Relaxed structures from a DFT study of Si on Ru's site at the I1 stacking fault on (0001) in Ru (P63/mmc)

They can include metastable forms and reference structures, such as a clean host or a free molecule. Learned potentials proposed many of the starting structures, and made any amorphous part.

A guest at one site (Ru131Si), relaxed in r2SCAN:
132
Lattice="8.1128 -4.6839 0 0 9.3679 0 -1.3521 0.7807 23.4827" pbc="T T T"
Ru 6.768 -3.907 2.109
Ru 2.709 -1.564 2.106
Ru 5.417 -1.566 2.109
Ru 1.358 0.777 2.121
Ru 4.062 0.778 2.106
Ru 6.768 0.777 2.112
Ru 0.007 3.118 2.109
Ru 2.711 3.119 2.106
Ru 5.413 3.118 2.11
Ru 1.358 5.463 2.11
Ru 4.063 5.46 2.112
Ru 0.007 7.802 2.106
Ru 4.061 -2.344 4.247
Ru 0.007 -0.003 4.247
Ru 2.71 -0.003 4.246
Ru 5.413 -0.003 4.247
Ru 1.358 2.338 4.247
Ru 6.767 2.338 4.248
Ru 0.006 4.68 4.247
Ru 2.711 4.681 4.248
Ru 5.415 4.68 4.247
Ru 6.766 -2.345 4.255
Ru 4.061 2.338 4.258
Ru 1.358 7.023 4.258
Ru 6.769 -3.907 6.378
Ru 2.711 -1.562 6.38
Ru 5.416 -1.565 6.385
Ru 1.359 0.777 6.391
Ru 4.06 0.776 6.38
Ru 6.767 0.777 6.379
Ru 0.008 3.117 6.378
Ru 2.706 3.118 6.378
Ru 5.413 3.118 6.386
Ru 1.358 5.463 6.386
Ru 4.063 5.461 6.379
Ru 0.005 7.807 6.378
Ru 4.062 -2.344 8.484
Ru 6.766 -2.345 8.492
Ru 0.014 0.003 8.502
Ru 2.696 0.005 8.499
Ru 5.413 -0.004 8.484
Ru 1.357 2.328 8.502
Ru 4.06 2.34 8.491
Ru 6.764 2.34 8.483
Ru 0.007 4.68 8.482
Ru 2.708 4.682 8.483
Ru 5.415 4.68 8.482
Ru 1.356 7.024 8.491
Ru 5.409 -1.561 10.656
Si 1.352 0.781 10.656
Ru 4.098 0.782 10.658
Ru 6.76 0.779 10.656
Ru 5.409 3.123 10.656
Ru -0.02 3.16 10.655
Ru 2.727 3.162 10.656
Ru 1.352 5.465 10.656
Ru 4.058 5.467 10.656
Ru 6.719 5.464 10.655
Ru -0.023 7.768 10.656
Ru 2.724 7.77 10.658
Ru 5.404 -3.119 12.829
Ru 1.348 -0.767 12.811
Ru 4.051 -0.777 12.821
Ru 6.755 -0.779 12.829
Ru 0.008 1.557 12.814
Ru 2.69 1.558 12.811
Ru 5.402 1.565 12.831
Ru 1.349 3.905 12.822
Ru 4.053 3.906 12.83
Ru 6.757 3.905 12.822
Ru -0.004 6.247 12.83
Ru 2.698 6.249 12.831
Ru 6.757 -3.898 14.932
Ru 2.696 -1.556 14.935
Ru 5.401 -1.557 14.928
Ru 1.346 0.784 14.922
Ru 4.048 0.785 14.935
Ru 6.754 0.784 14.934
Ru -0.006 3.123 14.932
Ru 2.699 3.122 14.935
Ru 5.405 3.127 14.927
Ru 1.346 5.466 14.927
Ru 4.05 5.468 14.934
Ru -0.002 7.811 14.935
Ru 5.404 -3.12 17.065
Ru 1.346 -0.776 17.065
Ru 4.051 -0.778 17.058
Ru 6.756 -0.778 17.065
Ru -0.005 1.564 17.067
Ru 2.697 1.564 17.065
Ru 5.402 1.565 17.066
Ru 1.346 3.906 17.055
Ru 4.05 3.907 17.065
Ru 6.756 3.907 17.055
Ru -0.006 6.249 17.065
Ru 2.698 6.249 17.066
Ru 6.756 -3.901 19.206
Ru 2.697 -1.557 19.204
Ru 5.4 -1.556 19.204
Ru 1.347 0.784 19.192
Ru 4.049 0.785 19.204
Ru 6.754 0.785 19.201
Ru -0.005 3.126 19.206
Ru 2.697 3.127 19.207
Ru 5.404 3.127 19.203
Ru 1.346 5.466 19.203
Ru 4.049 5.468 19.201
Ru -0.007 7.81 19.207
Ru 5.407 -3.122 21.331
Ru 1.35 -0.779 21.336
Ru 4.054 -0.779 21.334
Ru 6.759 -0.779 21.331
Ru -0.001 1.562 21.336
Ru 2.702 1.562 21.336
Ru 5.406 1.562 21.334
Ru 1.35 3.904 21.332
Ru 4.054 3.904 21.332
Ru 6.759 3.904 21.332
Ru -0.002 6.247 21.332
Ru 2.702 6.247 21.334
Ru 2.706 -1.563 23.465
Ru 5.411 -1.563 23.462
Ru -1.349 0.78 23.46
Ru 1.353 0.78 23.46
Ru 4.058 0.78 23.465
Ru 0.002 3.121 23.46
Ru 2.706 3.122 23.463
Ru 5.411 3.122 23.463
Ru -1.35 5.463 23.461
Ru 1.354 5.463 23.463
Ru 4.059 5.464 23.461
Ru 0.002 7.805 23.463

A guest at one site (Ru131Si), relaxed in r2SCAN:
132
Lattice="8.1128 -4.6839 0 0 9.3679 0 -1.3521 0.7807 23.4827" pbc="T T T"
Ru 6.771 -3.908 2.119
Ru 2.712 -1.565 2.105
Ru 5.416 -1.566 2.106
Ru 1.359 0.776 2.11
Ru 4.062 0.778 2.118
Ru 6.768 0.777 2.106
Ru 0.006 3.119 2.111
Ru 2.712 3.119 2.11
Ru 5.416 3.118 2.105
Ru 1.362 5.458 2.119
Ru 4.063 5.461 2.105
Ru 0.007 7.803 2.105
Ru 6.764 -2.346 4.24
Ru 2.712 -0.006 4.242
Ru 4.066 2.338 4.242
Ru 6.767 2.34 4.246
Ru 0.005 4.683 4.24
Ru 2.711 4.682 4.241
Ru 4.061 7.022 4.246
Ru 0.004 9.363 4.241
Ru 5.413 -0.003 4.253
Ru 1.36 2.338 4.266
Ru 5.414 4.681 4.253
Ru 1.358 7.022 4.253
Ru 6.767 -3.906 6.377
Ru 2.712 -1.564 6.381
Ru 5.414 -1.566 6.38
Ru 1.355 0.791 6.371
Ru 4.061 0.778 6.376
Ru 6.768 0.778 6.38
Ru 0.019 3.111 6.367
Ru 2.696 3.115 6.371
Ru 5.415 3.118 6.381
Ru 1.358 5.46 6.377
Ru 4.06 5.463 6.38
Ru 0.004 7.804 6.38
Ru 6.766 -2.36 8.488
Ru 4.061 -2.344 8.486
Ru -0.01 0.005 8.488
Ru 2.721 0.006 8.49
Ru 5.413 -0.003 8.483
Si 1.356 2.34 8.539
Ru 4.059 2.324 8.49
Ru 6.764 2.339 8.486
Ru 0.018 4.688 8.488
Ru 2.695 4.69 8.488
Ru 5.412 4.681 8.484
Ru 1.357 7.024 8.484
Ru 6.762 -3.905 10.655
Ru 2.692 -1.553 10.656
Ru 5.419 -1.552 10.655
Ru 1.347 0.746 10.677
Ru 4.058 0.78 10.656
Ru 6.758 0.767 10.655
Ru -0.023 3.136 10.681
Ru 2.732 3.145 10.677
Ru 5.395 3.13 10.656
Ru 1.354 5.464 10.655
Ru 4.055 5.452 10.654
Ru 0.01 7.814 10.654
Ru 1.348 -0.773 12.81
Ru 4.055 -0.777 12.828
Ru 6.763 -0.782 12.808
Ru -0.005 1.562 12.825
Ru 2.7 1.564 12.825
Ru 5.405 1.561 12.828
Ru 1.349 3.907 12.825
Ru 4.047 3.903 12.81
Ru 6.754 3.906 12.829
Ru 2.698 6.249 12.829
Ru 5.402 6.244 12.828
Ru -0.002 6.251 12.828
Ru 6.758 -3.898 14.926
Ru 2.697 -1.557 14.931
Ru 5.404 -1.56 14.928
Ru 1.347 0.787 14.937
Ru 4.047 0.786 14.927
Ru 6.757 0.783 14.928
Ru -0.007 3.126 14.939
Ru 2.696 3.123 14.937
Ru 5.401 3.127 14.931
Ru 1.346 5.465 14.926
Ru 4.051 5.468 14.93
Ru -0.006 7.809 14.93
Ru 5.403 -3.12 17.068
Ru 1.346 -0.777 17.062
Ru 4.052 -0.777 17.065
Ru 6.756 -0.778 17.064
Ru -0.007 1.564 17.066
Ru 2.7 1.564 17.069
Ru 5.403 1.563 17.065
Ru 1.346 3.908 17.066
Ru 4.05 3.907 17.062
Ru 6.754 3.908 17.065
Ru -0.005 6.249 17.068
Ru 2.697 6.249 17.065
Ru 2.697 -1.557 19.206
Ru 5.402 -1.558 19.203
Ru 1.345 0.785 19.204
Ru 4.048 0.785 19.201
Ru 6.754 0.785 19.203
Ru -0.007 3.126 19.211
Ru 2.697 3.127 19.204
Ru 5.401 3.127 19.206
Ru 1.346 5.47 19.201
Ru 4.05 5.469 19.205
Ru 6.753 5.467 19.201
Ru -0.007 7.81 19.205
Ru 5.408 -3.122 21.335
Ru 1.35 -0.779 21.331
Ru 4.055 -0.779 21.335
Ru 6.761 -0.781 21.328
Ru -0.003 1.562 21.33
Ru 2.703 1.562 21.336
Ru 5.406 1.562 21.335
Ru 1.35 3.905 21.33
Ru 4.054 3.904 21.331
Ru 6.758 3.906 21.334
Ru -0.001 6.245 21.335
Ru 2.701 6.246 21.334
Ru 2.707 -1.563 23.463
Ru 5.413 -1.563 23.459
Ru -1.351 0.782 23.457
Ru 1.354 0.781 23.46
Ru 4.056 0.781 23.462
Ru 0.003 3.121 23.476
Ru 2.705 3.121 23.46
Ru 5.411 3.122 23.463
Ru -1.348 5.462 23.459
Ru 1.352 5.463 23.457
Ru 4.06 5.464 23.462
Ru 0.002 7.803 23.462

A guest at one site (Ru131Si), relaxed in r2SCAN:
132
Lattice="8.1128 -4.6839 0 0 9.3679 0 -1.3521 0.7807 23.4827" pbc="T T T"
Ru 5.415 -1.565 2.112
Ru 1.359 0.776 2.129
Ru 4.066 0.777 2.107
Ru 6.769 0.776 2.105
Ru 0.006 3.122 2.107
Ru 2.713 3.121 2.104
Ru 5.416 3.118 2.112
Ru 1.359 5.461 2.112
Ru 4.065 5.46 2.105
Ru 6.765 5.46 2.107
Ru 0.006 7.8 2.104
Ru 2.713 7.8 2.107
Ru 4.063 -2.345 4.249
Ru 6.763 -2.343 4.246
Ru 0.017 0.001 4.238
Ru 2.702 0.001 4.237
Ru 5.415 -0.004 4.249
Ru 1.36 2.327 4.238
Ru 4.066 2.341 4.245
Ru 6.767 2.338 4.248
Ru 0.007 4.681 4.248
Ru 2.711 4.681 4.248
Ru 5.415 4.68 4.248
Ru 1.357 7.018 4.245
Ru 6.767 -3.893 6.379
Ru 5.412 -1.563 6.38
Si 1.357 0.778 6.375
Ru 4.064 0.791 6.38
Ru 6.767 0.777 6.381
Ru -0.006 3.112 6.379
Ru 2.724 3.112 6.378
Ru 5.417 3.12 6.379
Ru 1.359 5.458 6.379
Ru 4.063 5.461 6.381
Ru 0.019 7.795 6.378
Ru 2.699 7.795 6.38
Ru 4.062 -2.343 8.485
Ru 6.76 -2.341 8.489
Ru 0.018 0.004 8.493
Ru 2.692 0.007 8.494
Ru 5.412 -0.004 8.485
Ru 1.358 2.324 8.493
Ru 4.065 2.344 8.488
Ru 6.765 2.34 8.484
Ru 0.006 4.682 8.485
Ru 2.708 4.681 8.484
Ru 5.413 4.68 8.485
Ru 1.355 7.017 8.488
Ru 1.35 0.782 10.624
Ru 5.415 3.128 10.649
Ru 1.351 5.456 10.649
Ru 2.719 -1.556 10.66
Ru 5.402 -1.557 10.651
Ru 4.059 0.765 10.66
Ru 6.761 0.783 10.66
Ru 0.012 3.136 10.662
Ru 2.693 3.134 10.662
Ru 6.755 5.447 10.662
Ru 4.055 5.463 10.66
Ru -0.016 7.81 10.662
Ru 5.405 -3.121 12.823
Ru 1.348 -0.776 12.829
Ru 4.051 -0.778 12.826
Ru 6.758 -0.779 12.823
Ru -0.005 1.564 12.829
Ru 2.699 1.563 12.829
Ru 5.401 1.565 12.824
Ru 1.349 3.905 12.826
Ru 4.052 3.904 12.824
Ru 6.758 3.906 12.826
Ru -0.003 6.249 12.824
Ru 2.697 6.25 12.824
Ru 6.756 -3.898 14.936
Ru 2.697 -1.558 14.936
Ru 5.405 -1.559 14.932
Ru 1.345 0.785 14.927
Ru 4.05 0.785 14.936
Ru 6.754 0.785 14.932
Ru -0.007 3.124 14.936
Ru 2.699 3.125 14.936
Ru 5.401 3.125 14.932
Ru 1.346 5.47 14.932
Ru 4.049 5.468 14.932
Ru -0.005 7.81 14.936
Ru 5.401 -3.119 17.065
Ru 1.346 -0.776 17.067
Ru 4.051 -0.777 17.064
Ru 6.754 -0.776 17.065
Ru -0.004 1.563 17.073
Ru 2.697 1.564 17.067
Ru 5.403 1.564 17.067
Ru 1.346 3.908 17.063
Ru 4.049 3.908 17.066
Ru 6.753 3.906 17.063
Ru -0.007 6.249 17.066
Ru 2.699 6.248 17.067
Ru 6.756 -3.899 19.203
Ru 2.696 -1.557 19.206
Ru 5.402 -1.557 19.204
Ru 1.345 0.785 19.201
Ru 4.049 0.785 19.206
Ru 6.754 0.785 19.206
Ru -0.006 3.125 19.203
Ru 2.698 3.126 19.207
Ru 5.401 3.126 19.204
Ru 1.345 5.469 19.204
Ru 4.05 5.468 19.206
Ru -0.006 7.81 19.207
Ru 5.407 -3.122 21.331
Ru 1.349 -0.778 21.333
Ru 4.056 -0.78 21.335
Ru 6.759 -0.779 21.331
Ru -0.001 1.562 21.346
Ru 2.7 1.563 21.333
Ru 5.406 1.563 21.336
Ru 1.35 3.904 21.331
Ru 4.053 3.905 21.335
Ru 6.759 3.905 21.331
Ru -0.003 6.248 21.335
Ru 2.702 6.247 21.336
Ru 2.706 -1.563 23.461
Ru 5.413 -1.564 23.469
Ru -1.349 0.78 23.464
Ru 1.353 0.78 23.464
Ru 4.059 0.78 23.461
Ru 0.002 3.12 23.464
Ru 2.705 3.119 23.47
Ru 5.411 3.121 23.46
Ru -1.35 5.463 23.461
Ru 1.355 5.464 23.46
Ru 4.059 5.464 23.461
Ru 0.003 7.808 23.47

A guest at one site (Ru131Si), relaxed in r2SCAN:
132
Lattice="8.1128 -4.6839 0 0 9.3679 0 -1.3521 0.7807 23.4827" pbc="T T T"
Ru 6.765 -3.893 2.107
Ru 5.415 -1.565 2.108
Si 1.357 0.778 2.113
Ru 4.069 0.791 2.109
Ru 6.768 0.776 2.108
Ru -0.007 3.114 2.107
Ru 2.729 3.115 2.108
Ru 5.42 3.119 2.108
Ru 1.361 5.457 2.108
Ru 4.064 5.46 2.108
Ru 0.019 7.789 2.108
Ru 2.702 7.791 2.109
Ru 4.064 -2.345 4.248
Ru 6.765 -2.345 4.247
Ru 5.415 -0.005 4.248
Ru 4.065 2.34 4.248
Ru 6.768 2.338 4.247
Ru 0.008 4.679 4.247
Ru 2.711 4.68 4.247
Ru 5.417 4.679 4.247
Ru 1.358 7.019 4.248
Ru 0.017 -0.001 4.254
Ru 2.704 0 4.257
Ru 1.361 2.328 4.254
Ru 6.766 -3.905 6.382
Ru 5.416 -1.565 6.375
Ru 1.357 0.778 6.364
Ru 4.065 0.779 6.383
Ru 6.768 0.777 6.383
Ru 0.004 3.119 6.382
Ru 2.712 3.118 6.385
Ru 5.415 3.119 6.374
Ru 1.358 5.461 6.374
Ru 4.063 5.461 6.383
Ru 0.008 7.802 6.385
Ru 2.71 7.8 6.383
Ru 4.061 -2.344 8.487
Ru 6.767 -2.346 8.479
Ru 0.004 -0.003 8.487
Ru 2.708 -0.002 8.486
Ru 5.412 -0.003 8.487
Ru 1.356 2.34 8.487
Ru 4.06 2.339 8.478
Ru 6.766 2.339 8.487
Ru 0.005 4.681 8.487
Ru 2.709 4.681 8.487
Ru 5.414 4.681 8.487
Ru 1.356 7.024 8.478
Ru 1.355 0.779 10.639
Ru 2.702 -1.558 10.66
Ru 5.411 -1.563 10.658
Ru 4.053 0.781 10.66
Ru 6.76 0.781 10.653
Ru 0 3.126 10.661
Ru 2.703 3.121 10.663
Ru 5.408 3.125 10.654
Ru 1.35 5.463 10.654
Ru 4.056 5.465 10.653
Ru 6.758 5.463 10.661
Ru 0.001 7.808 10.663
Ru 4.052 -0.778 12.825
Ru 6.756 -0.777 12.826
Ru -0.003 1.563 12.83
Ru 2.699 1.566 12.827
Ru 5.403 1.563 12.828
Ru 1.349 3.908 12.824
Ru 4.05 3.906 12.827
Ru 6.755 3.904 12.824
Ru -0.005 6.249 12.827
Ru 2.7 6.249 12.828
Ru 5.403 6.247 12.826
Ru 1.345 8.59 12.827
Ru 6.756 -3.898 14.93
Ru 2.697 -1.557 14.934
Ru 5.402 -1.558 14.933
Ru 1.344 0.785 14.928
Ru 4.049 0.785 14.934
Ru 6.754 0.784 14.934
Ru -0.007 3.124 14.93
Ru 2.697 3.125 14.935
Ru 5.402 3.126 14.933
Ru 1.346 5.469 14.933
Ru 4.05 5.469 14.934
Ru -0.006 7.812 14.935
Ru 5.403 -3.119 17.063
Ru 1.344 -0.775 17.064
Ru 4.051 -0.778 17.065
Ru 6.755 -0.778 17.063
Ru -0.006 1.565 17.082
Ru 2.695 1.566 17.064
Ru 5.401 1.565 17.069
Ru 1.346 3.907 17.061
Ru 4.048 3.907 17.067
Ru 6.755 3.907 17.061
Ru 2.698 6.25 17.069
Ru -0.008 6.251 17.067
Ru 6.754 -3.899 19.206
Ru 2.696 -1.557 19.204
Ru 5.402 -1.557 19.213
Ru 1.345 0.785 19.206
Ru 4.049 0.786 19.204
Ru 6.752 0.785 19.203
Ru -0.007 3.126 19.206
Ru 2.695 3.126 19.215
Ru 5.402 3.126 19.202
Ru 1.346 5.469 19.202
Ru 4.048 5.469 19.203
Ru -0.007 7.813 19.215
Ru 4.054 -0.779 21.339
Ru 6.758 -0.778 21.329
Ru 2.704 1.563 21.331
Ru 5.406 1.563 21.332
Ru 1.352 3.906 21.329
Ru 4.054 3.904 21.338
Ru 6.759 3.902 21.329
Ru -0.002 6.247 21.338
Ru 2.702 6.247 21.332
Ru 5.405 6.246 21.329
Ru 1.35 8.587 21.331
Ru -0.003 1.563 21.35
Ru 2.707 -1.562 23.462
Ru 5.409 -1.561 23.46
Ru -1.34 0.783 23.455
Ru 1.344 0.785 23.454
Ru 4.058 0.779 23.462
Ru 0.004 3.11 23.455
Ru 2.709 3.123 23.461
Ru 5.41 3.122 23.461
Ru -1.349 5.464 23.461
Ru 1.354 5.463 23.461
Ru 4.059 5.462 23.461
Ru 0.002 7.803 23.461

A guest at one site (Ru131Si), relaxed in r2SCAN:
132
Lattice="8.1128 -4.6839 0 0 9.3679 0 -1.3521 0.7807 23.4827" pbc="T T T"
Ru 6.778 -3.914 2.114
Ru 2.716 -1.568 2.11
Ru 5.416 -1.567 2.107
Ru 1.351 0.773 2.117
Ru 4.063 0.777 2.108
Ru 6.769 0.777 2.108
Ru 0.008 3.123 2.109
Ru 2.712 3.117 2.108
Ru 5.412 3.116 2.109
Ru 1.359 5.461 2.108
Ru 4.065 5.461 2.107
Ru 0.006 7.812 2.117
Ru 4.063 -2.346 4.244
Ru 6.766 -2.344 4.249
Ru 0.006 -0.004 4.227
Ru 5.414 -0.003 4.249
Ru 4.063 2.338 4.243
Ru 0.007 4.68 4.243
Ru 2.71 4.681 4.249
Ru 5.413 4.68 4.249
Ru 2.714 -0.004 4.251
Ru 1.359 2.34 4.252
Ru 6.766 2.337 4.252
Ru 1.36 7.02 4.251
Ru 6.768 -3.907 6.379
Ru 2.711 -1.565 6.374
Ru 5.416 -1.565 6.38
Ru 1.357 0.776 6.378
Ru 4.064 0.776 6.38
Ru 6.766 0.776 6.381
Ru 0.007 3.116 6.372
Ru 2.711 3.12 6.381
Ru 5.417 3.12 6.372
Ru 1.36 5.461 6.38
Ru 4.063 5.46 6.38
Ru 0.007 7.804 6.378
Ru 4.059 -2.344 8.486
Ru 6.767 -2.346 8.488
Ru 0.004 -0.003 8.475
Ru 2.709 -0.001 8.487
Ru 5.413 -0.003 8.485
Ru 1.356 2.34 8.488
Ru 4.063 2.339 8.485
Ru 6.764 2.34 8.488
Ru 0.006 4.679 8.485
Ru 2.709 4.681 8.485
Ru 5.415 4.681 8.488
Ru 1.356 7.023 8.487
Ru 6.762 -3.904 10.667
Ru 2.707 -1.563 10.656
Ru 5.407 -1.564 10.654
Ru 1.353 0.785 10.658
Ru 4.055 0.781 10.657
Ru 6.762 0.785 10.655
Ru 0.004 3.121 10.655
Ru 2.701 3.12 10.655
Ru 5.412 3.12 10.655
Ru 1.351 5.466 10.657
Ru 4.058 5.467 10.654
Ru -0.003 7.803 10.658
Ru 5.407 -3.122 12.823
Ru 1.347 -0.778 12.826
Ru 4.052 -0.778 12.827
Ru 6.756 -0.777 12.827
Ru -0.004 1.564 12.823
Ru 2.699 1.563 12.826
Ru 5.404 1.564 12.827
Ru 1.348 3.906 12.827
Ru 4.051 3.905 12.827
Ru 6.756 3.905 12.823
Ru -0.004 6.249 12.826
Ru 2.7 6.248 12.827
Ru 6.755 -3.9 14.945
Ru 2.696 -1.557 14.933
Ru 5.404 -1.559 14.929
Ru 1.345 0.784 14.931
Ru 4.051 0.784 14.935
Ru 6.755 0.782 14.934
Ru -0.008 3.126 14.931
Ru 2.7 3.127 14.934
Ru 5.402 3.128 14.931
Ru 1.347 5.468 14.935
Ru 4.052 5.468 14.929
Ru -0.006 7.812 14.931
Ru 5.402 -3.119 17.068
Ru 1.344 -0.776 17.073
Ru 4.051 -0.776 17.064
Ru 6.754 -0.779 17.075
Ru -0.006 1.565 17.067
Ru 2.697 1.564 17.065
Ru 5.401 1.565 17.064
Ru 1.346 3.908 17.064
Ru 4.052 3.908 17.075
Ru 6.755 3.906 17.067
Ru 2.698 6.248 17.064
Ru -0.006 6.25 17.065
Ru 6.754 -3.899 19.223
Ru 2.696 -1.557 19.209
Ru 5.4 -1.554 19.202
Ru 1.347 0.784 19.202
Ru 4.048 0.785 19.202
Ru 6.753 0.784 19.21
Ru -0.006 3.129 19.201
Ru 2.698 3.128 19.21
Ru 5.4 3.125 19.201
Ru 1.344 5.469 19.202
Ru 4.046 5.468 19.202
Ru -0.005 7.809 19.202
Ru 5.417 -3.128 21.325
Ru 1.352 -0.78 21.334
Ru 4.052 -0.779 21.334
Ru 6.759 -0.776 21.333
Ru -0.014 1.559 21.326
Ru 2.701 1.563 21.334
Ru 5.405 1.562 21.333
Ru 1.349 3.906 21.333
Ru 4.051 3.903 21.333
Ru 6.756 3.917 21.326
Ru -0.004 6.247 21.334
Ru 2.7 6.248 21.334
Ru 2.708 -1.564 23.462
Ru 5.421 -1.552 23.46
Si -1.348 0.778 23.473
Ru 1.356 0.766 23.463
Ru 4.058 0.78 23.462
Ru -0.01 3.132 23.462
Ru 2.703 3.12 23.461
Ru 5.396 3.127 23.462
Ru 4.055 5.449 23.46
Ru -1.351 5.467 23.461
Ru 1.354 5.463 23.462
Ru 0.014 7.811 23.463
